Relaxed structures from a DFT study of these cases:
- bis(tert-butylimido)bis(dimethylamido)molybdenum adsorbed on methylated amorphous SiO2 (a model of SiOCH), with 2.8 Si-CH3 and 1.4 OH per nm²
- the reaction O-H* + Mo(NtBu)2(NMe2)2 → O-Mo(NtBu)2(NMe2)* + HNMe2 (Mo(NtBu)2(NMe2)2 = bis(tert-butylimido)bis(dimethylamido)molybdenum) on methylated amorphous SiO2 (a model of SiOCH), with 2.8 Si-CH3 and 1.4 OH per nm²
- the reaction O-H* + Mo(NtBu)2(NMe2)2 → O-Mo(NtBu)(NHtBu)(NMe2)2* (Mo(NtBu)2(NMe2)2 = bis(tert-butylimido)bis(dimethylamido)molybdenum) on methylated amorphous SiO2 (a model of SiOCH), with 2.8 Si-CH3 and 1.4 OH per nm²

They can include metastable forms and reference structures, such as a clean host or a free molecule. Learned potentials proposed many of the starting structures, and made any amorphous part.

A slab (C14H43MoN3O56Si29), relaxed in r2SCAN+rVV10 with the first 34 atoms held:
146
Lattice="12.0481 0 0 -0.1842 12.0409 0 0 0 35" pbc="T T F"
H 6.495 8.504 6
H 1.397 2.37 6.221
H 5.891 4.253 6.189
H 11.44 11.547 6.236
O 0.269 11.59 6.618
O 0.771 2.226 6.933
O 8.161 3.645 7.092
H 10.634 4.226 7.212
Si 6.606 3.958 7.436
Si 6.571 8.685 7.449
Si 0.771 0.764 7.654
O 7.192 10.182 7.744
H 2.94 4.14 7.884
Si 9.444 3.98 8.027
O 5.941 2.668 8.148
O 7.549 7.546 8.092
O 5.076 8.57 8.086
O 2.237 0.405 8.21
O 6.488 5.182 8.481
O 9.145 0.083 8.704
O 11.695 0.874 8.784
O 9.067 5.368 8.81
O 3.884 10.753 8.875
O 9.703 2.679 8.951
Si 7.654 6.183 8.968
Si 7.948 10.878 9
Si 3.326 0.06 9.346
Si 10.2 1.178 9.301
Si 4.285 9.267 9.312
O 8.806 9.659 9.647
O 2.968 8.441 9.835
O 6.863 11.426 10.101
O 5.329 9.28 10.562
O 2.308 11.819 10.685
Si 3.014 4.296 9.331
O 3.013 5.892 9.465
O 4.475 1.163 9.663
Si 5.368 2.515 9.671
O 4.382 3.744 9.991
O 1.799 3.601 10.152
O 7.308 6.462 10.517
Si 2.849 7.022 10.576
O 6.538 2.633 10.812
O 10.324 1.086 10.904
Si 9.201 9.483 11.212
O 1.406 6.791 11.283
O 10.679 10.03 11.47
O 11.727 3.252 11.55
O 4.135 7.029 11.58
Si 1.298 3.313 11.668
O 9.019 7.969 11.722
Si 7.091 11.468 11.713
Si 10.471 2.32 11.943
O 9.045 3.149 11.889
Si 4.967 8.398 11.915
Si 7.578 2.411 12.042
Si 7.675 7.092 11.952
Si 2.006 0.296 12.132
O 7.932 0.847 12.056
O 8.171 10.349 12.097
O 1.973 1.93 12.213
O 0.315 11.835 12.329
O 6.406 7.962 12.516
O 1.684 4.575 12.643
Si 1.155 6.12 12.745
O 5.857 11.275 12.74
Si 11.433 10.608 12.777
O 3.973 9.246 12.862
O 8.002 5.967 13.04
O 11.693 6.134 13.346
O 0.281 9.354 13.266
O 2.739 11.618 13.259
O 10.773 1.802 13.43
O 7.065 2.751 13.544
H 9.22 3.882 13.745
O 1.929 7.168 13.736
Si 3.354 10.28 13.949
O 10.398 11.226 13.874
Si 1.135 8.481 14.328
Si 5.96 11.246 14.404
Si 10.326 0.684 14.517
O 9.182 4.282 14.624
Si 8.507 5.769 14.576
H 7.073 9.114 14.628
H 8.277 10.394 14.743
O 8.76 0.984 14.801
O 6.214 0.721 14.944
Si 7.379 1.848 14.907
Si 11.304 6.486 14.925
O 2.262 9.499 14.873
O 4.531 10.702 14.946
O 9.712 6.811 14.963
C 7.266 10.113 15.022
O 0.059 7.866 15.37
H 6.244 5.45 15.454
C 7.113 6.043 15.741
H 6.823 7.097 15.714
O 11.182 0.822 15.855
H 11.391 4.199 15.858
H 0.897 5.046 15.998
C 11.86 5.159 16.067
H 7.197 10.072 16.111
C 7.275 2.745 16.504
H 6.36 3.331 16.585
H 8.135 3.384 16.682
H 7.382 5.797 16.769
H 2.637 11.755 16.761
H 9.268 8.924 16.997
H 10.962 9.404 17.049
H 11.627 5.446 17.095
H 7.249 1.978 17.283
H 1.704 9.474 17.368
C 10.029 9.423 17.61
Mo 11.076 0.205 17.704
C 2.765 11.965 17.823
N 9.621 10.787 17.908
H 2.865 1.001 17.977
H 3.767 11.643 18.116
H 7.599 10.281 18.17
N 0.408 11.642 18.18
C 1.824 9.712 18.424
H 10.163 8.842 18.534
H 9.739 3.997 18.575
C 1.704 11.226 18.646
H 2.806 9.362 18.748
C 8.395 10.832 18.682
N 10.451 1.459 18.756
H 11.494 3.928 18.784
H 8.072 11.86 18.827
H 1.058 9.184 18.994
C 10.538 3.807 19.294
H 8.537 10.361 19.665
H 8.257 2.388 19.883
C 10.426 2.388 19.857
H 10.472 4.543 20.099
C 1.867 11.545 20.133
H 2 0.579 20.305
H 0.485 2.252 20.305
H 2.833 11.182 20.489
C 9.082 2.212 20.575
H 1.078 11.064 20.715
C 11.581 2.117 20.82
H 8.993 1.199 20.973
H 11.535 1.093 21.192
H 9.001 2.919 21.403
H 11.542 2.804 21.668

A slab (C14H43MoN3O56Si29), relaxed in r2SCAN+rVV10 with the first 34 atoms held:
146
Lattice="12.0481 0 0 -0.1842 12.0409 0 0 0 35" pbc="T T F"
H 6.495 8.504 6
H 1.397 2.37 6.221
H 5.891 4.253 6.189
H 11.44 11.547 6.236
O 0.269 11.59 6.618
O 0.771 2.226 6.933
O 8.161 3.645 7.092
H 10.634 4.226 7.212
Si 6.606 3.958 7.436
Si 6.571 8.685 7.449
Si 0.771 0.764 7.654
O 7.192 10.182 7.744
H 2.94 4.14 7.884
Si 9.444 3.98 8.027
O 5.941 2.668 8.148
O 7.549 7.546 8.092
O 5.076 8.57 8.086
O 2.237 0.405 8.21
O 6.488 5.182 8.481
O 9.145 0.083 8.704
O 11.695 0.874 8.784
O 9.067 5.368 8.81
O 3.884 10.753 8.875
O 9.703 2.679 8.951
Si 7.654 6.183 8.968
Si 7.948 10.878 9
Si 3.326 0.06 9.346
Si 10.2 1.178 9.301
Si 4.285 9.267 9.312
O 8.806 9.659 9.647
O 2.968 8.441 9.835
O 6.863 11.426 10.101
O 5.329 9.28 10.562
O 2.308 11.819 10.685
Si 3.015 4.298 9.331
O 3.01 5.893 9.47
O 4.474 1.164 9.662
Si 5.368 2.515 9.672
O 4.384 3.746 9.99
O 1.801 3.6 10.151
O 7.309 6.461 10.518
Si 2.847 7.024 10.581
O 6.534 2.627 10.816
O 10.325 1.087 10.903
Si 9.204 9.481 11.211
O 1.405 6.795 11.292
O 11.725 3.262 11.539
O 10.684 10.025 11.465
O 4.133 7.032 11.584
Si 1.296 3.316 11.666
O 9.021 7.967 11.72
Si 7.095 11.466 11.714
Si 10.468 2.33 11.931
O 9.041 3.155 11.874
Si 4.969 8.4 11.916
Si 7.581 2.41 12.042
Si 7.676 7.091 11.953
Si 2.005 0.298 12.132
O 7.937 0.845 12.061
O 8.174 10.347 12.095
O 1.966 1.931 12.212
O 0.317 11.831 12.33
O 6.408 7.962 12.516
O 1.682 4.576 12.645
O 5.864 11.271 12.744
Si 1.155 6.122 12.754
Si 11.431 10.606 12.774
O 3.978 9.251 12.865
O 8.005 5.969 13.043
O 0.272 9.352 13.275
O 2.744 11.625 13.257
O 10.767 1.815 13.416
O 11.696 6.13 13.364
O 7.081 2.749 13.549
O 1.928 7.172 13.744
H 9.225 3.885 13.758
Si 3.356 10.286 13.949
O 10.386 11.231 13.858
Si 1.133 8.485 14.338
Si 5.967 11.243 14.408
Si 10.344 0.691 14.504
O 9.181 4.287 14.635
Si 8.506 5.775 14.581
H 7.079 9.108 14.643
O 8.787 0.996 14.834
H 8.281 10.391 14.754
O 6.236 0.717 14.946
Si 7.396 1.85 14.914
Si 11.303 6.491 14.941
O 2.263 9.506 14.87
O 4.531 10.711 14.949
O 9.711 6.817 14.97
C 7.269 10.109 15.034
O 0.061 7.868 15.383
H 6.238 5.464 15.451
C 7.11 6.051 15.743
H 6.827 7.105 15.721
O 11.261 0.828 15.799
H 11.384 4.202 15.873
H 0.884 5.054 16.042
C 11.845 5.164 16.093
H 7.199 10.071 16.123
C 7.264 2.755 16.505
H 6.352 3.35 16.557
H 8.123 3.389 16.703
H 7.375 5.797 16.77
H 3.169 0.015 16.927
H 11.597 5.45 17.118
H 9.271 9.029 17.176
H 10.998 9.382 17.233
H 7.205 1.994 17.288
H 2.29 9.657 17.303
Mo 11.275 0.246 17.658
C 10.06 9.503 17.772
C 3.117 0.182 18.004
N 9.756 10.909 17.985
N 0.601 11.597 18.036
H 2.871 1.23 18.182
H 7.681 10.641 18.193
H 9.99 4.074 18.396
C 2.22 9.842 18.374
H 3.918 12.015 18.43
H 0.45 3.673 18.532
C 1.877 11.312 18.64
N 10.854 1.584 18.7
H 10.132 8.97 18.731
C 8.523 11.1 18.724
H 1.449 9.192 18.794
H 3.177 9.59 18.836
H 8.5 0.119 18.853
C 9.882 3.67 19.404
H 8.896 3.21 19.485
C 0.312 3.288 19.543
H 1.097 2.558 19.742
C 10.98 2.635 19.676
H 8.585 10.626 19.714
H 9.945 4.492 20.121
C 1.793 11.561 20.149
H 0.413 4.113 20.251
H 1.736 0.563 20.352
H 1.017 10.934 20.592
H 2.748 11.326 20.626
C 10.806 2.035 21.075
H 9.828 1.557 21.163
H 11.574 1.284 21.262
H 10.881 2.815 21.836

A slab (C16H50MoN4O56Si29), relaxed in r2SCAN+rVV10 with the first 34 atoms held:
156
Lattice="12.0481 0 0 -0.1842 12.0409 0 0 0 35" pbc="T T F"
H 6.495 8.504 6
H 1.397 2.37 6.221
H 5.891 4.253 6.189
H 11.44 11.547 6.236
O 0.269 11.59 6.618
O 0.771 2.226 6.933
O 8.161 3.645 7.092
H 10.634 4.226 7.212
Si 6.606 3.958 7.436
Si 6.571 8.685 7.449
Si 0.771 0.764 7.654
O 7.192 10.182 7.744
H 2.94 4.14 7.884
Si 9.444 3.98 8.027
O 5.941 2.668 8.148
O 7.549 7.546 8.092
O 5.076 8.57 8.086
O 2.237 0.405 8.21
O 6.488 5.182 8.481
O 9.145 0.083 8.704
O 11.695 0.874 8.784
O 9.067 5.368 8.81
O 3.884 10.753 8.875
O 9.703 2.679 8.951
Si 7.654 6.183 8.968
Si 7.948 10.878 9.001
Si 3.326 0.06 9.347
Si 10.2 1.178 9.301
Si 4.285 9.267 9.312
O 8.806 9.659 9.647
O 2.968 8.441 9.835
O 6.863 11.426 10.101
O 5.329 9.28 10.562
O 2.308 11.819 10.685
Si 3.019 4.301 9.327
O 3.036 5.897 9.45
O 4.474 1.16 9.661
Si 5.366 2.512 9.667
O 4.38 3.738 9.993
O 1.794 3.624 10.147
O 7.31 6.466 10.516
Si 2.856 7.018 10.567
O 6.544 2.621 10.792
O 10.319 1.09 10.907
Si 9.195 9.493 11.221
O 1.406 6.775 11.259
O 11.729 3.249 11.541
O 10.651 10.08 11.519
O 4.135 7.026 11.578
Si 1.298 3.319 11.66
O 9.022 7.974 11.723
Si 7.082 11.468 11.712
Si 10.463 2.331 11.942
O 9.037 3.155 11.867
Si 4.968 8.396 11.914
Si 7.577 2.414 12.026
Si 7.678 7.094 11.951
Si 2.001 0.3 12.129
O 7.92 0.845 12.078
O 8.149 10.341 12.101
O 1.99 1.937 12.189
O 0.303 11.874 12.348
O 6.407 7.96 12.518
O 1.68 4.576 12.647
Si 1.146 6.123 12.727
O 5.84 11.256 12.723
Si 11.397 10.673 12.827
O 3.965 9.236 12.86
O 8.002 5.961 13.034
O 11.679 6.126 13.319
O 0.243 9.411 13.31
O 2.735 11.61 13.252
O 10.743 1.861 13.446
O 7.037 2.778 13.51
O 1.902 7.195 13.704
H 9.217 3.86 13.842
Si 3.348 10.27 13.948
O 10.387 11.314 13.937
Si 1.114 8.501 14.324
Si 5.961 11.236 14.383
Si 10.334 0.785 14.604
Si 8.475 5.788 14.582
H 2.446 1.565 14.724
O 9.096 4.279 14.704
H 7.136 9.137 14.658
H 8.292 10.459 14.736
O 6.203 0.719 14.89
O 8.753 1.107 14.884
Si 7.321 1.894 14.889
Si 11.294 6.475 14.899
O 9.706 6.806 14.942
O 2.259 9.494 14.877
O 4.535 10.689 14.938
C 7.292 10.15 15.029
H 0.828 2.205 15.093
O 0.043 7.852 15.351
C 1.821 2.028 15.493
H 6.201 5.562 15.479
H 2.282 2.997 15.737
C 7.088 6.143 15.732
H 6.83 7.202 15.662
H 11.442 4.165 15.777
O 11.195 0.953 15.913
H 0.9 5.075 15.996
C 11.857 5.141 16.028
H 7.231 10.133 16.12
H 3.725 0.507 16.273
H 5.921 3.26 16.294
C 6.922 2.838 16.413
N 1.779 1.182 16.675
H 7.614 3.632 16.662
H 10.786 10.902 16.719
H 7.355 5.94 16.77
H 10.16 8.74 16.816
C 3.138 0.906 17.107
H 9.455 1.834 17.147
H 11.577 5.385 17.056
H 6.877 2.131 17.244
H 9.744 3.568 17.308
H 3.643 1.822 17.448
H 0.547 8.735 17.477
Mo 0.162 0.779 17.734
N 11.139 11.064 17.655
C 9.794 2.603 17.83
H 3.151 0.17 17.907
C 9.928 8.982 17.854
H 8.97 9.506 17.885
N 11.14 2.338 18.292
H 9.824 8.044 18.406
C 0.305 9.08 18.48
C 11.028 9.848 18.474
H 9.105 2.648 18.686
H 1.111 9.727 18.824
H 11.315 4.291 19.021
H 0.249 8.21 19.141
N 1.014 0.607 19.242
C 11.485 3.258 19.353
H 0.482 3.167 19.63
H 3.618 1.402 19.733
C 10.622 10.219 19.897
H 9.678 10.768 19.891
H 2.835 10.995 19.923
H 2.443 2.651 20.154
H 10.859 3.101 20.244
C 2.841 1.678 20.442
H 11.379 10.851 20.355
C 1.732 0.613 20.494
H 10.506 9.322 20.509
C 2.19 11.285 20.752
H 1.435 10.512 20.891
H 3.291 1.77 21.433
C 0.77 0.952 21.645
H 0.39 1.967 21.551
H 11.972 0.267 21.67
H 2.796 11.34 21.658
H 1.308 0.871 22.592

A slab (C16H50MoN4O56Si29), relaxed in r2SCAN+rVV10 with the first 34 atoms held:
156
Lattice="12.0481 0 0 -0.1842 12.0409 0 0 0 35" pbc="T T F"
H 6.495 8.504 6
H 1.397 2.37 6.221
H 5.891 4.253 6.189
H 11.44 11.547 6.236
O 0.269 11.59 6.618
O 0.771 2.226 6.933
O 8.161 3.645 7.092
H 10.634 4.226 7.212
Si 6.606 3.958 7.436
Si 6.571 8.685 7.449
Si 0.771 0.764 7.654
O 7.192 10.182 7.744
H 2.94 4.14 7.884
Si 9.444 3.98 8.027
O 5.941 2.668 8.148
O 7.549 7.546 8.092
O 5.076 8.57 8.086
O 2.237 0.405 8.21
O 6.488 5.182 8.481
O 9.145 0.083 8.704
O 11.695 0.874 8.784
O 9.067 5.368 8.81
O 3.884 10.753 8.875
O 9.703 2.679 8.951
Si 7.654 6.183 8.968
Si 7.948 10.878 9
Si 3.326 0.06 9.346
Si 10.2 1.178 9.301
Si 4.285 9.267 9.312
O 8.806 9.659 9.647
O 2.968 8.441 9.835
O 6.863 11.426 10.101
O 5.329 9.28 10.562
O 2.308 11.819 10.685
Si 3.016 4.296 9.329
O 3.016 5.892 9.458
O 4.473 1.163 9.661
Si 5.366 2.514 9.669
O 4.384 3.745 9.99
O 1.803 3.598 10.149
O 7.309 6.459 10.518
Si 2.85 7.02 10.571
O 6.534 2.624 10.81
O 10.324 1.091 10.904
Si 9.197 9.484 11.216
O 1.404 6.787 11.272
O 11.725 3.263 11.533
O 10.668 10.042 11.499
O 4.135 7.025 11.575
Si 1.296 3.314 11.664
O 9.019 7.968 11.72
Si 7.09 11.469 11.713
Si 10.464 2.339 11.927
O 9.034 3.159 11.869
Si 4.967 8.393 11.913
Si 7.577 2.41 12.036
Si 7.677 7.088 11.953
Si 2.001 0.293 12.132
O 7.937 0.845 12.06
O 8.16 10.343 12.099
O 1.966 1.928 12.213
O 0.312 11.834 12.34
O 6.406 7.956 12.515
O 1.685 4.576 12.638
Si 1.153 6.122 12.735
O 5.854 11.278 12.738
Si 11.417 10.624 12.808
O 3.973 9.238 12.863
O 8.008 5.965 13.041
O 11.691 6.13 13.333
O 0.245 9.365 13.32
O 2.736 11.606 13.252
O 10.754 1.842 13.419
O 7.059 2.747 13.537
O 1.924 7.178 13.719
H 9.219 3.873 13.768
Si 3.349 10.271 13.949
O 10.392 11.268 13.903
Si 1.127 8.473 14.345
Si 5.959 11.24 14.401
Si 10.335 0.739 14.529
O 9.149 4.268 14.647
Si 8.501 5.768 14.583
H 7.087 9.114 14.601
O 8.766 1.013 14.836
H 8.274 10.402 14.77
O 6.218 0.714 14.945
Si 7.37 1.858 14.909
Si 11.31 6.454 14.922
O 2.261 9.491 14.881
O 4.528 10.699 14.94
O 9.721 6.792 14.967
C 7.26 10.104 15.026
H 6.225 5.491 15.441
O 0.075 7.819 15.388
H 11.48 4.117 15.701
C 7.103 6.068 15.735
H 6.834 7.126 15.707
O 11.253 0.992 15.811
H 3.551 1.309 15.843
H 2.191 0.176 15.941
H 0.907 5.049 16.03
C 11.863 5.087 16.018
H 7.167 10.031 16.112
H 1.92 1.881 16.292
H 10.783 10.008 16.322
C 2.638 1.064 16.391
C 7.191 2.775 16.488
H 6.27 3.359 16.503
H 11.213 0.42 16.634
H 8.032 3.428 16.701
H 7.356 5.816 16.766
H 11.532 5.269 17.042
H 0.355 10.257 17.005
H 8.922 11.229 17.169
H 7.12 2.026 17.281
C 11.344 10.162 17.252
H 3.41 10.794 17.541
H 4.72 11.977 17.486
C 2.957 0.804 17.866
H 10.283 3.08 17.878
H 11.212 9.26 17.864
N 10.877 11.367 17.933
H 4.456 2.349 18.049
C 3.794 11.707 17.998
C 9.433 11.342 18.134
H 2.81 2.898 18.409
N 1.746 0.389 18.527
C 3.51 2.072 18.521
H 0.634 3.625 18.516
H 9.289 0.232 18.594
H 9.119 10.505 18.773
C 9.984 3.361 18.889
H 9.744 4.428 18.905
H 4.01 11.516 19.051
H 9.084 2.802 19.153
Mo 0.199 0.181 19.313
C 0.314 3.858 19.532
H 3.687 1.906 19.586
H 0.113 4.931 19.6
N 11.393 1.641 19.795
C 11.113 3.05 19.881
H 1.878 10.034 20.07
H 1.127 3.61 20.216
N 0.253 11.083 20.888
C 1.342 10.131 21.012
C 10.659 3.363 21.312
H 0.959 9.142 21.296
H 10.403 4.42 21.408
H 9.783 2.766 21.57
H 2.053 10.446 21.789
H 11.456 3.131 22.021
H 10.773 11.967 22.02
C 11.569 11.234 22.132
H 11.123 10.278 22.436
H 0.188 11.559 22.942
